Relaxed point defects in Cu2WO4 (P-1)

Each is one defect in a periodic cell, named by the atoms that it adds and removes. Nearby atoms may have rearranged, and its site needn't be the most stable one. Unless it was free, the lattice is the bulk crystal's, which may come from another functional.

W in place of one O atom (Cu24O47W13, charge +3, atomic moments summing to 0.9 μB), loosely relaxed in r2SCAN:
84
Lattice="-6.2217 7.9201 -0.0432 -4.7651 -5.0426 -7.5577 -6.5967 -2.7615 7.6151" pbc="T T T"
W -7.255 -2.874 -5.959
O -9.526 0.914 -5.599
Cu -4.378 -3.908 -5.09
O -8.268 -1.715 -5.134
O -8.759 3.549 -5.145
O -6.122 -3.531 -4.609
Cu -9.917 -0.548 -4.531
Cu -11.353 1.586 -3.846
W -8.879 3.353 -3.185
O -4.688 -1.7 -3.123
Cu -6.705 -4.391 -3.046
O -10.542 -1.348 -2.955
Cu -6.384 3.817 -2.742
O -8.463 -3.245 -2.62
Cu -6.344 -0.981 -2.594
O -4.183 1.331 -2.613
Cu -12.251 -0.798 -2.53
O -9.97 1.865 -2.506
O -2.345 -0.783 -2.264
O -8.095 -0.408 -2.165
O -14.005 -0.451 -2.042
W -3.491 -2.531 -1.917
O -7.588 2.45 -1.931
O -13.306 2.212 -1.85
W -9.422 -2.133 -1.689
W -2.891 0.893 -1.462
W -14.653 1.211 -1.299
W -8.697 1.078 -1.174
O -5.203 4.567 -1.141
O -4.832 -3.37 -1.01
O -10.671 -3.167 -0.918
Cu -6.889 5.072 -0.497
Cu -6.416 -2.576 -0.401
O -4.093 -0.462 -0.4
O -9.973 -0.295 -0.394
O -15.819 -0.358 -0.294
Cu -12.353 -2.783 -0.213
O -8.66 5.527 -0.217
O -8.212 -2.098 -0.075
O -3.54 2.178 -0.095
Cu -5.816 0.074 0.001
Cu -6.249 7.877 -0.041
O -14.125 -2.213 0.069
Cu -11.76 0.13 0.069
O -9.023 -5.556 0.22
O -9.333 2.319 0.189
O -1.803 0.389 0.306
Cu -5.28 2.697 0.291
O -7.584 0.559 0.368
Cu -11.062 2.955 0.38
Cu -10.809 -5.101 0.462
O -13.552 0.598 0.526
O -12.517 -4.613 0.929
O -12.748 3.509 0.94
O -6.869 3.331 0.998
W -2.997 -1.16 1.252
W -14.716 -0.982 1.381
W -8.852 -1.028 1.423
W -13.932 2.408 1.7
O -4.344 -2.16 1.828
W -8.137 2.333 1.831
O -10.203 -2.056 1.915
O -3.617 0.494 2.095
O -9.383 0.639 2.207
O -7.883 6.443 2.357
O -7.544 -1.432 2.529
Cu -11.156 1.102 2.528
O -13.469 -1.281 2.61
Cu -5.34 0.916 2.621
O -8.71 -4.435 2.671
O -9.036 3.487 2.759
Cu -10.639 -3.497 3.021
O -7.011 1.559 3.096
O -12.847 1.665 3.068
Cu -10.979 4.534 3.079
Cu -12.078 -1.406 3.75
Cu -6.261 -1.371 3.851
Cu -7.712 0.658 4.612
O -11.592 3.633 4.583
Cu -13.396 3.986 4.924
O -9.408 1.843 5.048
O -4.978 -1.322 5.173
O -8.12 -0.852 5.621
W -10.453 2.943 5.888

W in place of one O atom (Cu24O47W13, charge -1, atomic moments summing to 0.9 μB), loosely relaxed in r2SCAN:
84
Lattice="-6.2217 7.9201 -0.0432 -4.7651 -5.0426 -7.5577 -6.5967 -2.7615 7.6151" pbc="T T T"
W -7.182 -3.052 -5.828
O -9.479 0.691 -5.538
O -7.899 -1.763 -4.764
O -5.863 -3.843 -4.601
Cu -3.781 -3.464 -4.403
Cu -10.065 -0.614 -4.39
W -5.712 -1.776 -4.091
Cu -11.589 1.405 -3.697
O -10.725 -1.622 -2.957
Cu -6.848 -4.142 -2.943
Cu -7.302 3.757 -2.77
O -9.004 4.687 -2.667
Cu -6.506 0.056 -2.568
O -8.613 -3.405 -2.513
Cu -12.355 -0.893 -2.541
O -2.42 -0.5 -2.401
O -10.293 1.65 -2.426
O -9.771 -6.321 -2.237
W -3.96 -1.927 -2.162
O -8.531 -0.502 -2.247
O -14.079 -0.425 -2.089
O -7.485 1.927 -2.073
O -13.297 2.19 -1.881
W -9.516 -2.177 -1.629
Cu -6.527 -2.021 -1.44
W -8.955 1.136 -1.364
W -2.871 1.123 -1.449
W -14.622 1.222 -1.214
O -4.955 -3.052 -1.065
O -5.176 4.593 -1.046
O -10.695 -3.156 -0.677
O -4.112 -0.425 -0.574
Cu -6.866 5.128 -0.588
O -15.836 -0.404 -0.27
O -9.979 -0.403 -0.295
O -8.101 -2.132 -0.168
Cu -12.38 -2.718 -0.121
Cu -5.842 0.146 -0.105
O -8.536 5.601 -0.095
Cu -6.279 7.814 -0.092
O -14.159 -2.219 0.011
O -3.432 2.326 0.034
Cu -11.755 -0.084 0.085
O -9.358 2.34 0.083
Cu -10.896 3.473 0.094
O -8.849 -5.555 0.326
O -1.816 0.397 0.345
O -7.628 0.539 0.335
Cu -5.188 2.827 0.364
O -13.49 0.462 0.451
Cu -10.58 -5.077 0.812
O -6.882 3.28 0.95
O -12.355 2.906 1.068
O -12.339 -4.688 1.227
W -2.979 -1.239 1.23
W -8.627 -1.03 1.325
W -14.771 -1.023 1.477
O -4.414 -2.175 1.742
W -8.185 2.268 1.707
W -13.699 2.092 1.85
O -9.954 -2.03 1.977
O -3.635 0.47 2.127
O -9.328 0.581 2.183
O -15.228 0.619 2.302
O -13.353 -1.443 2.459
O -7.3 -1.371 2.451
Cu -5.361 0.926 2.536
O -8.031 6.386 2.488
O -9.15 3.398 2.62
O -8.185 -4.444 2.774
Cu -11.058 0.775 2.817
Cu -10.01 -3.736 3.008
O -7.028 1.555 2.998
Cu -11.042 4.523 3.04
Cu -11.662 -1.873 3.333
O -12.779 1.277 3.254
Cu -6.179 -1.352 3.91
Cu -7.673 0.711 4.547
O -11.651 3.641 4.58
Cu -7.223 -3.8 4.89
O -10.703 -1.122 5.004
O -9.464 1.851 5.002
O -8.029 -0.687 5.714
W -10.497 2.944 5.892

W in place of one O atom (Cu24O47W13, charge -3, atomic moments summing to 0.9 μB), loosely relaxed in r2SCAN:
84
Lattice="-6.2217 7.9201 -0.0432 -4.7651 -5.0426 -7.5577 -6.5967 -2.7615 7.6151" pbc="T T T"
W -7.122 -2.895 -5.974
O -9.488 0.692 -5.59
O -12.724 1.482 -5.024
O -7.749 -1.606 -4.88
O -5.896 -3.676 -4.693
Cu -3.749 -3.416 -4.46
Cu -10.121 -0.517 -4.388
W -5.682 -1.821 -3.779
Cu -11.578 1.497 -3.619
O -10.741 -1.559 -2.986
Cu -6.662 -4.156 -2.859
Cu -7.282 3.774 -2.798
O -8.713 -3.435 -2.737
O -9.047 4.544 -2.621
Cu -12.365 -0.868 -2.527
Cu -6.637 0.081 -2.49
O -2.471 -0.596 -2.391
O -8.586 -0.439 -2.303
O -10.329 1.707 -2.313
O -9.789 -6.31 -2.247
O -14.103 -0.417 -2.128
W -3.971 -2.043 -2.024
O -7.522 1.998 -1.98
O -13.329 2.213 -1.891
W -9.449 -2.194 -1.74
W -2.9 1.069 -1.495
Cu -6.512 -2.128 -1.369
W -8.971 1.143 -1.303
W -14.642 1.228 -1.219
O -5.193 4.608 -1.081
O -10.674 -3.138 -0.815
O -4.84 -2.936 -0.652
Cu -6.866 5.14 -0.587
O -4.077 -0.397 -0.519
O -15.843 -0.402 -0.311
O -9.972 -0.407 -0.263
Cu -12.388 -2.786 -0.238
O -8.128 -2.194 -0.218
O -14.161 -2.229 -0.054
Cu -5.839 0.121 -0.112
O -3.504 2.303 -0.08
Cu -6.277 7.824 -0.12
O -8.48 5.646 0.014
Cu -11.757 -0.097 0.076
O -9.358 2.324 0.179
O -8.851 -5.557 0.332
O -1.798 0.422 0.306
O -7.627 0.513 0.349
Cu -5.243 2.747 0.321
Cu -10.894 3.421 0.29
O -13.503 0.441 0.414
Cu -10.597 -5.065 0.81
O -12.41 -4.695 0.761
O -6.882 3.231 0.986
O -12.433 2.863 1.069
W -8.643 -1.078 1.303
W -2.934 -1.13 1.287
W -14.759 -1.04 1.419
W -8.171 2.22 1.769
O -9.939 -2.119 1.949
O -4.345 -2.038 1.901
W -13.77 2.08 1.886
O -3.586 0.599 2.072
O -9.302 0.515 2.236
O -15.221 0.585 2.289
O -13.321 -1.441 2.357
O -7.284 -1.422 2.396
Cu -5.281 1.003 2.631
O -9.104 3.379 2.685
Cu -11.043 0.711 2.839
O -8.165 -4.439 2.853
Cu -10.117 -3.75 2.984
O -6.997 1.517 3.056
Cu -10.976 4.554 3.068
O -12.765 1.247 3.238
Cu -11.793 -1.941 3.452
Cu -6.144 -1.333 3.849
O -11.667 3.633 4.542
Cu -7.674 0.657 4.581
Cu -7.269 -3.87 4.819
O -10.693 -1.138 4.936
O -9.493 1.819 4.965
O -8.015 -0.804 5.654
W -10.504 2.937 5.849

W in place of one Cu atom (Cu23O48W13, charge +5), loosely relaxed in r2SCAN:
84
Lattice="-6.2217 7.9201 -0.0432 -4.7651 -5.0426 -7.5577 -6.5967 -2.7615 7.6151" pbc="T T T"
O -9.305 0.5 -5.692
W -7.068 -3.001 -5.619
Cu -10.387 3.489 -4.813
O -7.623 -1.644 -4.684
O -5.809 -3.698 -4.454
Cu -9.904 -0.713 -4.477
Cu -11.483 1.348 -3.767
O -4.622 -1.116 -3.383
Cu -7.133 3.617 -3.078
O -10.452 -1.6 -2.963
Cu -6.481 -0.748 -3.027
Cu -6.52 -4.342 -2.802
O -8.975 4.738 -2.764
Cu -12.207 -1.043 -2.629
O -10.114 1.47 -2.537
O -8.159 -3.214 -2.359
O -13.972 -0.605 -2.202
O -2.273 -0.386 -2.18
O -8.095 -0.469 -2.062
O -13.194 2.035 -1.865
O -7.487 2.227 -1.917
W -3.487 -1.957 -1.724
W -9.303 -2.142 -1.591
W -14.583 1.02 -1.446
W -8.808 1.175 -1.388
W -2.836 1.262 -1.253
O -5.038 -2.677 -1.243
O -5.215 4.564 -0.964
O -10.529 -3.261 -0.816
Cu -11.012 -5.313 -0.575
Cu -12.255 -2.645 -0.535
O -15.76 -0.516 -0.378
O -9.924 -0.416 -0.363
O -4.051 -0.198 -0.358
Cu -6.91 5.111 -0.387
O -8.691 5.689 -0.155
Cu -6.457 -3.052 -0.107
O -14.011 -2.272 -0.104
O -9.172 -5.785 0.02
Cu -11.706 0.022 -0.023
Cu -6.193 7.782 -0.024
O -8.186 -2.145 0.127
Cu -5.808 0.302 0.093
O -9.418 2.332 0.068
O -3.304 2.437 0.257
O -13.479 0.494 0.401
Cu -11.193 2.773 0.435
O -1.716 0.47 0.483
O -7.64 0.57 0.47
Cu -5.126 2.952 0.514
O -12.954 3.235 0.83
O -6.923 3.376 0.962
O -11.959 -4.506 1.396
W -14.617 -1.195 1.37
W -3.03 -1.034 1.372
W -8.743 -0.814 1.376
W -14.13 2.034 1.499
W -8.217 2.368 1.716
O -4.448 -1.985 1.842
O -10.263 -2.024 1.982
O -15.287 0.441 2.16
O -9.577 0.681 2.185
O -3.596 0.65 2.312
O -9.201 -4.612 2.365
W -10.739 -3.693 2.471
O -13.255 -1.446 2.515
O -8.015 6.408 2.488
O -7.587 -1.253 2.623
O -9.215 3.511 2.565
Cu -5.383 1.134 2.652
Cu -11.291 1.205 2.701
O -7.143 1.63 3.049
O -13.087 1.693 3
Cu -10.98 4.499 2.981
Cu -6.203 -1.337 3.78
Cu -12.073 -1.066 3.933
O -11.653 3.594 4.528
Cu -7.741 0.814 4.66
O -4.831 -1.401 4.966
O -9.586 1.706 4.961
Cu -7.105 -3.674 5.076
O -10.668 -1.042 5.185
W -10.566 2.844 5.851
O -7.917 -0.553 5.989

W in place of one Cu atom (Cu23O48W13, charge +4, atomic moments summing to 0.9 μB), loosely relaxed in r2SCAN:
84
Lattice="-6.2217 7.9201 -0.0432 -4.7651 -5.0426 -7.5577 -6.5967 -2.7615 7.6151" pbc="T T T"
O -9.303 0.512 -5.675
W -7.051 -2.994 -5.619
Cu -10.403 3.499 -4.814
O -7.666 -1.691 -4.644
Cu -9.921 -0.693 -4.458
O -5.838 -3.726 -4.421
Cu -11.498 1.342 -3.779
O -4.654 -1.08 -3.391
Cu -7.112 3.596 -3.091
Cu -6.507 -0.754 -3.009
O -10.444 -1.612 -2.944
Cu -6.525 -4.37 -2.773
O -8.992 4.741 -2.818
Cu -12.196 -1.055 -2.617
O -10.147 1.457 -2.519
O -8.179 -3.244 -2.325
O -13.954 -0.626 -2.18
O -2.27 -0.37 -2.211
O -8.119 -0.464 -2.055
O -7.524 2.24 -1.921
W -3.518 -1.942 -1.809
O -13.153 2.012 -1.833
W -9.295 -2.138 -1.564
W -14.554 1.011 -1.423
W -8.833 1.182 -1.37
O -5.042 -2.688 -1.278
W -2.837 1.262 -1.262
O -5.217 4.567 -0.967
O -10.514 -3.237 -0.738
Cu -11.017 -5.319 -0.59
Cu -12.242 -2.629 -0.479
O -15.759 -0.529 -0.376
O -4.06 -0.195 -0.393
Cu -6.919 5.132 -0.423
O -9.927 -0.403 -0.33
O -8.702 5.711 -0.221
Cu -6.436 -3.063 -0.118
O -14.014 -2.283 -0.091
O -9.177 -5.799 0.002
Cu -5.811 0.324 0.048
Cu -6.19 7.781 -0.032
O -8.156 -2.117 0.131
Cu -11.707 0.038 0.053
O -9.439 2.347 0.082
O -3.309 2.428 0.256
O -13.498 0.495 0.424
O -1.719 0.457 0.463
O -7.638 0.6 0.457
Cu -11.221 2.75 0.473
Cu -5.127 2.952 0.507
O -12.976 3.248 0.863
O -6.92 3.388 0.952
W -3.024 -1.047 1.329
O -12.032 -4.596 1.381
W -14.613 -1.186 1.374
W -8.727 -0.811 1.4
W -14.183 2.08 1.545
W -8.208 2.377 1.715
O -4.438 -2.007 1.803
O -10.18 -1.976 2.044
O -15.296 0.44 2.171
O -9.54 0.704 2.206
O -9.24 -4.629 2.326
O -3.59 0.617 2.278
W -10.8 -3.657 2.403
O -8.005 6.389 2.443
O -13.241 -1.47 2.506
O -7.521 -1.215 2.614
Cu -5.374 1.11 2.625
O -9.2 3.52 2.573
Cu -11.274 1.187 2.699
O -7.12 1.645 3.045
O -13.064 1.69 2.998
Cu -10.98 4.496 2.97
Cu -6.154 -1.332 3.783
Cu -12.065 -1.076 3.925
O -11.64 3.601 4.529
Cu -7.724 0.813 4.649
O -4.782 -1.418 4.962
O -9.572 1.707 4.97
Cu -7.1 -3.669 5.068
O -10.664 -1.024 5.181
W -10.56 2.844 5.852
O -7.918 -0.548 5.979
